Relaxed surfaces of N5Hf8Cd2Al2 (P-3m1)

Miller indices refer to the conventional cell with roughly a = 3.2 Å, c = 29.6 Å. A slab's termination, or an adsorbate's site, needn't be the most stable one. Unless it was free, the lattice is the bulk crystal's, which may come from another functional.

A (0001) slab (2 Al, 2 Cd, 8 Hf and 5 N atoms), relaxed in r2SCAN:
17
Lattice="3.2042 0 0 -1.6021 2.7749 0 0 0 42.2058" pbc="T T F"
Al 0 0 7.536
Hf 1.602 0.925 9.799
N 0 1.85 11.093
Hf 0 0 12.307
Cd 1.602 0.925 14.771
Hf 0 0 17.241
N 0 1.85 18.506
Hf 1.602 0.925 19.752
N 0 0 21.103
Hf 0 1.85 22.454
N 1.602 0.925 23.7
Hf 0 0 24.965
Cd 0 1.85 27.435
Hf 0 0 29.899
N 1.602 0.925 31.113
Hf 0 1.85 32.407
Al 0 0 34.669

A (10-10) slab (8 Al, 8 Cd, 32 Hf and 20 N atoms), relaxed in r2SCAN with the first 42 atoms held:
68
Lattice="3.2042 0 0 0 29.7984 0 0 0 30.7245" pbc="T T F"
Hf 1.602 1.35 12.125
Hf 1.602 11.324 12.125
N 1.602 19.748 12.125
N 1.602 27.198 12.125
N 0 2.6 13.05
N 0 10.05 13.05
Hf 0 18.474 13.05
Cd 0 23.459 13.05
Hf 0 28.448 13.05
N 1.602 0 13.975
Hf 1.602 3.866 13.975
Hf 1.602 8.811 13.975
Al 1.602 13.603 13.975
Al 1.602 16.195 13.975
Hf 1.602 20.988 13.975
Hf 1.602 25.933 13.975
Hf 0 1.35 14.9
Cd 0 6.34 14.9
Hf 0 11.324 14.9
N 0 19.748 14.9
N 0 27.198 14.9
N 1.602 2.6 15.825
N 1.602 10.05 15.825
Hf 1.602 18.474 15.825
Cd 1.602 23.459 15.825
Hf 1.602 28.448 15.825
N 0 0 16.75
Hf 0 3.866 16.75
Hf 0 8.811 16.75
Al 0 13.603 16.75
Al 0 16.195 16.75
Hf 0 20.988 16.75
Hf 0 25.933 16.75
Hf 1.602 1.35 17.675
Cd 1.602 6.34 17.675
Hf 1.602 11.324 17.675
N 1.602 19.748 17.675
N 1.602 27.198 17.675
N 0 2.6 18.6
N 0 10.05 18.6
Hf 0 18.474 18.6
Hf 0 28.448 18.6
Cd 0 23.555 7.578
Hf 1.602 21.012 8.544
Hf 1.602 26.061 8.559
N 0 19.714 9.215
N 0 27.353 9.284
Hf 1.602 18.567 10.276
Cd 1.602 23.482 10.362
Hf 1.602 28.479 10.376
N 0 0.103 11.176
Hf 0 20.996 11.194
Hf 0 25.952 11.175
Al 0 16.229 11.296
Al 0 13.623 11.541
Al 1.602 16.176 19.184
Al 1.602 13.57 19.429
Hf 1.602 3.846 19.549
Hf 1.602 8.803 19.53
N 1.602 29.695 19.548
Hf 0 1.32 20.348
Cd 0 6.317 20.363
Hf 0 11.232 20.449
N 1.602 2.445 21.441
N 1.602 10.084 21.509
Hf 0 3.737 22.165
Hf 0 8.786 22.181
Cd 1.602 6.243 23.146
